Relaxed surfaces of Mg3Ni4Al2 (P-3m1)

Miller indices refer to the conventional cell with roughly a = 4.2 Å, c = 8.0 Å. A slab's termination, or an adsorbate's site, needn't be the most stable one. Unless it was free, the lattice is the bulk crystal's, which may come from another functional.

A (0001) slab (4 Al, 6 Mg and 8 Ni atoms), relaxed in r2SCAN:
18
Lattice="4.1645 0 0 -2.0822 3.6065 0 0 0 29.065" pbc="T T F"
Mg 2.082 1.202 7.07
Ni 0 0 8.185
Al 0 2.404 8.809
Ni 2.082 1.202 9.662
Mg 0 0 10.591
Ni 0 2.404 11.39
Al 2.082 1.202 12.181
Ni 0 0 13.09
Mg 0 2.404 13.908
Mg 2.082 1.202 15.157
Ni 0 0 15.976
Al 0 2.404 16.884
Ni 2.082 1.202 17.676
Mg 0 0 18.474
Ni 0 2.404 19.403
Al 2.082 1.202 20.257
Ni 0 0 20.88
Mg 0 2.404 21.995
